Relaxed structures: CsSrCl3

In CsSrCl3, one Cl atom in 18 (2-fold site) was replaced by Se, Br or I. All runs used one cell of 30 atoms, in which the atoms and the lattice relaxed.

CsSrCl3 (P4/mbm), relaxed in r2SCAN+rVV10:
{"group": "P4/mbm", "cell": {"a": 7.776, "c": 5.727}, "sites": [["Cl", "2b", 0, 0, 0.5], ["Cl", "4g", 0.1861, 0.6861, 0], ["Cs", "2c", 0, 0.5, 0.5], ["Sr", "2a", 0, 0, 0]]}

Se substituting for Cl (2-fold site) in CsSrCl3 (P4/mbm), 1 in 18, spin-polarized, relaxed in HSE06:
30
Lattice="7.8772 0.0163 5.8375 0.0193 7.9351 5.8335 -7.8931 -7.957 5.8372" pbc="T T T"
Se 0.001 -0.001 2.918
Cl -5.464 -6.407 5.68
Sr -3.946 -3.979 5.837
Cl -1.455 2.438 5.761
Sr 3.915 3.969 5.849
Cl 1.483 -2.493 5.861
Cl 1.476 5.496 5.908
Cl -2.428 -1.552 5.993
Sr 0.021 -0.025 5.967
Cl 2.462 1.498 6.022
Cs -4.035 -7.857 8.707
Cl -3.797 4.012 8.742
Cl -4.075 -4.035 8.765
Cs -0.007 -3.971 8.755
Cs 4.02 -0.085 8.804
Cs -3.936 -0.012 8.753
Cl -0.084 0.045 8.818
Cs 0.109 3.762 8.777
Cl 3.949 3.975 8.754
Cl 5.435 6.451 11.485
Cl -1.498 -5.449 11.65
Cl 1.505 -2.443 11.597
Cl -2.44 -1.543 11.694
Sr 0.002 -0.004 11.672
Cl 2.445 1.536 11.651
Cl -1.5 2.435 11.748
Sr 3.983 3.98 11.658
Cl 0.089 -0.053 14.526
Cs -0.104 -3.769 14.568
Sr -0.016 0.017 17.377

Se substituting for Cl (2-fold site) in CsSrCl3 (P4/mbm), 1 in 18, spin-polarized, relaxed in PBEsol:
30
Lattice="7.7346 0.0143 5.7602 0.0246 7.7674 5.7463 -7.7559 -7.8092 5.7699" pbc="T T T"
Se 0.001 -0.005 2.879
Cl -5.322 -6.334 5.634
Cl -1.387 2.404 5.637
Cl 1.406 -2.506 5.734
Sr -3.877 -3.909 5.764
Sr 3.848 3.89 5.768
Cl -2.433 -1.484 5.894
Sr 0.023 -0.047 5.881
Cl 2.45 1.43 5.95
Cl 1.413 5.354 5.868
Cs -4.012 -7.733 8.605
Cs -0.01 -3.902 8.644
Cs -3.865 -0.025 8.637
Cs 0.128 3.642 8.639
Cl -3.759 3.911 8.617
Cl 3.88 3.886 8.633
Cl -3.971 -3.962 8.658
Cs 3.991 -0.071 8.684
Cl -0.106 -0.006 8.698
Cl 5.31 6.343 11.316
Cl 1.421 -2.462 11.475
Sr 0.002 -0.018 11.518
Cl 2.445 1.444 11.474
Sr 3.912 3.883 11.497
Cl -1.426 -5.298 11.555
Cl -2.44 -1.481 11.561
Cl -1.416 2.425 11.56
Cl 0.11 -0.031 14.337
Cs -0.124 -3.678 14.396
Sr -0.018 0.011 17.154

Se substituting for Cl (2-fold site) in CsSrCl3 (P4/mbm), 1 in 18, spin-polarized, relaxed in r2SCAN:
30
Lattice="7.8353 0.0119 5.826 0.0194 7.8726 5.8157 -7.8508 -7.9034 5.8313" pbc="T T T"
Se 0.001 -0.003 2.912
Cl -5.42 -6.381 5.689
Cl -1.433 2.426 5.749
Sr -3.925 -3.955 5.828
Cl 1.464 -2.496 5.839
Sr 3.895 3.941 5.834
Sr 0.022 -0.033 5.95
Cl 1.454 5.44 5.891
Cl -2.429 -1.529 5.967
Cl 2.462 1.473 6
Cs -3.983 -7.792 8.7
Cs -0.007 -3.949 8.741
Cs -3.915 -0.019 8.736
Cl 3.928 3.939 8.733
Cl -3.798 3.961 8.721
Cl -4.032 -3.998 8.75
Cs 3.969 -0.105 8.782
Cl -0.061 0.007 8.798
Cs 0.107 3.742 8.753
Cl 5.394 6.405 11.466
Cl -1.478 -5.401 11.642
Cl 1.482 -2.45 11.596
Sr 0.003 -0.013 11.649
Cl 2.445 1.497 11.625
Sr 3.961 3.938 11.632
Cl -2.44 -1.523 11.673
Cl -1.477 2.425 11.701
Cs -0.102 -3.767 14.545
Cl 0.067 -0.032 14.499
Sr -0.017 0.007 17.348

Se substituting for Cl (2-fold site) in CsSrCl3 (P4/mbm), 1 in 18, spin-polarized, relaxed in r2SCAN+rVV10:
30
Lattice="7.7516 0.0117 5.7987 0.0201 7.7777 5.7873 -7.7685 -7.8115 5.8062" pbc="T T T"
Se 0.001 -0.004 2.899
Cl -5.332 -6.34 5.678
Cl -1.392 2.422 5.726
Sr -3.884 -3.909 5.802
Cl 1.413 -2.503 5.793
Sr 3.858 3.895 5.806
Cl -2.435 -1.479 5.925
Sr 0.023 -0.036 5.92
Cl 1.413 5.348 5.859
Cl 2.465 1.428 5.959
Cs -3.933 -7.7 8.664
Cl -3.965 -3.946 8.711
Cs -0.008 -3.904 8.701
Cs 3.917 -0.107 8.738
Cs -3.874 -0.021 8.695
Cs 0.101 3.704 8.701
Cl -3.782 3.905 8.68
Cl 3.886 3.891 8.692
Cl -0.041 -0.023 8.756
Cl 5.308 6.354 11.424
Cl -1.429 -5.304 11.609
Cl 1.43 -2.459 11.565
Cl -2.446 -1.471 11.618
Sr 0.002 -0.015 11.595
Cl 2.45 1.442 11.571
Cl -1.426 2.429 11.625
Sr 3.915 3.887 11.577
Cl 0.045 -0.007 14.433
Cs -0.097 -3.733 14.489
Sr -0.019 0.007 17.27

Br substituting for Cl (2-fold site) in CsSrCl3 (P4/mbm), 1 in 18, relaxed in HSE06:
30
Lattice="7.8968 0.0001 5.8207 -0.0003 7.898 5.8213 -7.8975 -7.8979 5.8215" pbc="T T T"
Cl -3.925 -3.904 2.913
Br 0 0 2.911
Cl -5.454 -6.394 5.762
Sr -3.949 -3.949 5.821
Sr 3.94 3.944 5.819
Cl 1.491 5.444 5.773
Cl 1.502 -2.45 5.868
Cl -2.444 -1.503 5.881
Sr 0.004 0.002 5.926
Cl 2.456 1.489 5.885
Cl -1.492 2.454 5.869
Cs -3.956 -7.853 8.717
Cl -3.973 -3.994 8.73
Cs -0.001 -3.949 8.732
Cs -3.949 0 8.732
Cs 3.955 -0.045 8.747
Cs 0.042 3.945 8.748
Cl 3.948 3.949 8.732
Cs 7.854 3.953 8.715
Cl -0.007 -0.007 8.776
Cl -1.503 -5.447 11.596
Cl 1.5 -2.449 11.642
Cl -2.453 -1.504 11.646
Sr -0.001 0 11.642
Cl 2.452 1.504 11.639
Cl -1.501 2.45 11.643
Sr 3.956 3.954 11.644
Cl 5.44 6.41 11.579
Cl 0.006 0.007 14.509
Sr -0.005 -0.001 17.358

Br substituting for Cl (2-fold site) in CsSrCl3 (P4/mbm), 1 in 18, relaxed in PBEsol:
30
Lattice="7.7447 -0.0001 5.7472 -0.0003 7.7458 5.7474 -7.7451 -7.7458 5.7479" pbc="T T T"
Cl -3.854 -3.836 2.875
Br 0 0 2.874
Cl -5.304 -6.316 5.701
Sr -3.873 -3.873 5.748
Sr 3.866 3.87 5.747
Cl 1.419 5.296 5.709
Cl 1.428 -2.448 5.784
Cl -2.441 -1.43 5.794
Sr 0.004 0.001 5.85
Cl 2.453 1.417 5.798
Cl -1.419 2.45 5.786
Cs -3.885 -7.708 8.609
Cl -3.891 -3.91 8.62
Cs 0 -3.873 8.621
Cs -3.873 0 8.621
Cs 3.884 -0.038 8.634
Cs 0.032 3.877 8.634
Cl 3.872 3.873 8.621
Cs 7.712 3.868 8.608
Cl -0.009 -0.009 8.664
Cl 5.292 6.328 11.444
Cl -1.429 -5.298 11.458
Cl 1.424 -2.449 11.496
Cl -2.452 -1.426 11.498
Sr 0 0 11.495
Cl 2.451 1.426 11.492
Cl -1.425 2.449 11.495
Sr 3.878 3.875 11.496
Cl 0.008 0.009 14.326
Sr -0.005 -0.002 17.14

Br substituting for Cl (2-fold site) in CsSrCl3 (P4/mbm), 1 in 18, relaxed in r2SCAN:
30
Lattice="7.8493 0 5.8088 -0.0003 7.8504 5.8092 -7.8498 -7.8503 5.8095" pbc="T T T"
Cl -3.904 -3.892 2.907
Br 0 0 2.905
Cl -5.409 -6.368 5.757
Sr -3.925 -3.925 5.809
Sr 3.915 3.921 5.807
Cl 1.468 5.398 5.765
Cl 1.482 -2.448 5.855
Cl -2.442 -1.482 5.862
Sr 0.004 0.001 5.909
Cl 2.456 1.466 5.867
Cl -1.468 2.453 5.853
Cs -3.922 -7.8 8.699
Cl -3.946 -3.958 8.712
Cs 0 -3.925 8.714
Cs -3.925 0 8.714
Cs 3.921 -0.05 8.728
Cs 0.05 3.911 8.731
Cl 3.924 3.925 8.714
Cs 7.799 3.94 8.696
Cl -0.006 -0.006 8.757
Cl -1.483 -5.402 11.573
Cl 1.479 -2.446 11.615
Cl -2.449 -1.483 11.623
Sr -0.001 0 11.618
Cl 2.448 1.483 11.614
Cl -1.48 2.446 11.621
Sr 3.933 3.929 11.62
Cl 5.393 6.384 11.56
Cl 0.004 0.006 14.48
Sr -0.005 -0.001 17.327

Br substituting for Cl (2-fold site) in CsSrCl3 (P4/mbm), 1 in 18, relaxed in r2SCAN+rVV10:
30
Lattice="7.7622 0 5.7804 -0.0003 7.7628 5.7807 -7.7628 -7.7629 5.7811" pbc="T T T"
Cl -3.861 -3.858 2.892
Br 0 0 2.89
Cl -5.32 -6.327 5.735
Cl 1.418 5.306 5.74
Sr -3.882 -3.881 5.781
Cl 1.44 -2.449 5.825
Cl -2.444 -1.436 5.827
Cl 2.458 1.42 5.836
Cl -1.419 2.456 5.821
Sr 3.87 3.879 5.779
Sr 0.004 0.001 5.878
Cs -3.874 -7.707 8.659
Cl -3.902 -3.904 8.67
Cs 0 -3.881 8.671
Cs 3.873 -0.056 8.684
Cs -3.882 0 8.671
Cl -0.008 -0.009 8.713
Cs 0.057 3.859 8.69
Cl 3.881 3.881 8.671
Cs 7.705 3.904 8.652
Cl -1.44 -5.314 11.518
Cl 5.303 6.343 11.506
Cl 1.433 -2.448 11.557
Cl -2.451 -1.437 11.57
Sr -0.001 0 11.561
Cl 2.45 1.437 11.552
Cl -1.434 2.448 11.566
Sr 3.892 3.884 11.563
Cl 0.007 0.009 14.41
Sr -0.005 -0.001 17.245

I substituting for Cl (2-fold site) in CsSrCl3 (P4/mbm), 1 in 18, relaxed in HSE06:
30
Lattice="7.8843 -0.0006 5.9008 -0.003 7.8934 5.9044 -7.8895 -7.8938 5.9088" pbc="T T T"
Cl -3.889 -3.867 2.963
I -0.001 0 2.952
Cl -5.444 -6.394 5.764
Cl 1.467 5.426 5.779
Sr -3.946 -3.947 5.907
Sr 3.915 3.933 5.895
Cl 1.499 -2.456 6.038
Cl -2.449 -1.501 6.05
Cl -1.473 2.467 6.03
Sr 0.003 0.002 6.142
Cl 2.465 1.467 6.068
Cs -3.899 -7.767 8.815
Cl -4.003 -4.027 8.85
Cs -0.004 -3.947 8.857
Cs 3.891 -0.128 8.899
Cs -3.948 0 8.859
Cs 0.125 3.876 8.907
Cl 3.939 3.946 8.855
Cl -0.022 0.001 8.963
Cl 5.414 6.425 11.642
Cl -1.507 -5.439 11.677
Cl 1.491 -2.451 11.785
Cl -2.46 -1.511 11.823
Sr -0.006 -0.001 11.809
Cl 2.449 1.51 11.796
Cl -1.502 2.449 11.834
Sr 3.963 3.96 11.815
Cs -0.136 -3.877 14.712
Cl 0.011 -0.002 14.656
Sr -0.014 -0.003 17.476

I substituting for Cl (2-fold site) in CsSrCl3 (P4/mbm), 1 in 18, relaxed in PBEsol:
30
Lattice="7.7306 -0.0001 5.8253 -0.0017 7.736 5.8277 -7.7352 -7.7374 5.8317" pbc="T T T"
Cl -3.844 -3.813 2.922
I -0.001 0 2.914
Cl -5.287 -6.318 5.722
Cl 1.386 5.268 5.715
Sr -3.869 -3.869 5.83
Sr 3.84 3.86 5.821
Cl 1.427 -2.451 5.94
Cl -2.45 -1.419 5.938
Cl -1.39 2.468 5.941
Cl 2.463 1.393 5.967
Sr 0.002 0.002 6.058
Cs -3.82 -7.596 8.714
Cl -3.893 -3.925 8.738
Cs -0.003 -3.869 8.743
Cs -3.87 -0.001 8.744
Cl 3.863 3.868 8.741
Cs 7.584 3.938 8.695
Cs 3.814 -0.142 8.771
Cl -0.026 -0.02 8.844
Cs 0.143 3.798 8.786
Cl -1.434 -5.287 11.546
Cl 5.264 6.342 11.514
Cl 1.409 -2.455 11.646
Cl 2.452 1.425 11.629
Cl -2.46 -1.427 11.684
Sr -0.004 -0.001 11.656
Cl -1.417 2.453 11.667
Sr 3.886 3.875 11.661
Cl 0.017 0.018 14.469
Sr -0.011 -0.004 17.255

I substituting for Cl (2-fold site) in CsSrCl3 (P4/mbm), 1 in 18, relaxed in r2SCAN:
30
Lattice="7.8363 -0.0012 5.8879 -0.0027 7.8434 5.8903 -7.841 -7.8449 5.8958" pbc="T T T"
I -0.001 0 2.946
Cl -3.878 -3.875 2.955
Cl -5.392 -6.372 5.774
Cl 1.434 5.369 5.771
Sr -3.922 -3.923 5.894
Sr 3.889 3.912 5.883
Cl 1.481 -2.453 6.023
Cl -2.452 -1.473 6.014
Cl 2.468 1.441 6.042
Cl -1.44 2.473 6.011
Sr 0.001 0.002 6.122
Cs -3.853 -7.696 8.805
Cl -3.965 -3.971 8.832
Cs -0.004 -3.924 8.838
Cs -3.923 -0.001 8.839
Cl 3.916 3.921 8.835
Cs 3.846 -0.151 8.87
Cl -0.029 -0.012 8.94
Cs 0.145 3.832 8.892
Cl 5.363 6.401 11.627
Cl -1.488 -5.394 11.652
Cl 1.466 -2.452 11.758
Cl -2.458 -1.486 11.81
Sr -0.005 -0.002 11.783
Cl 2.448 1.482 11.756
Cl -1.476 2.448 11.807
Sr 3.942 3.929 11.787
Cl 0.019 0.009 14.625
Cs -0.154 -3.835 14.674
Sr -0.011 -0.005 17.444

I substituting for Cl (2-fold site) in CsSrCl3 (P4/mbm), 1 in 18, relaxed in r2SCAN+rVV10:
30
Lattice="7.7518 -0.0021 5.8575 -0.002 7.7534 5.8578 -7.7561 -7.7578 5.8662" pbc="T T T"
Cl -3.85 -3.865 2.938
I -0.001 -0.001 2.93
Cl 1.383 5.274 5.748
Cl -5.295 -6.338 5.775
Sr -3.879 -3.88 5.863
Sr 3.846 3.875 5.855
Cl 1.445 -2.451 5.984
Cl -2.464 -1.422 5.951
Cl 2.461 1.403 6.004
Cl -1.387 2.477 5.97
Sr -0.004 -0.002 6.086
Cs 7.59 3.97 8.736
Cs -3.803 -7.592 8.777
Cl -3.908 -3.895 8.789
Cs -0.003 -3.881 8.792
Cs 3.797 -0.17 8.807
Cs -3.88 -0.003 8.792
Cs 0.158 3.779 8.839
Cl 3.874 3.875 8.788
Cl -0.053 -0.043 8.892
Cl -1.451 -5.312 11.6
Cl 5.287 6.346 11.572
Cl 1.416 -2.462 11.701
Sr -0.004 -0.004 11.721
Cl 2.455 1.425 11.669
Cl -1.424 2.453 11.74
Sr 3.902 3.875 11.721
Cl -2.463 -1.433 11.773
Cl 0.045 0.034 14.55
Sr -0.004 -0.007 17.356
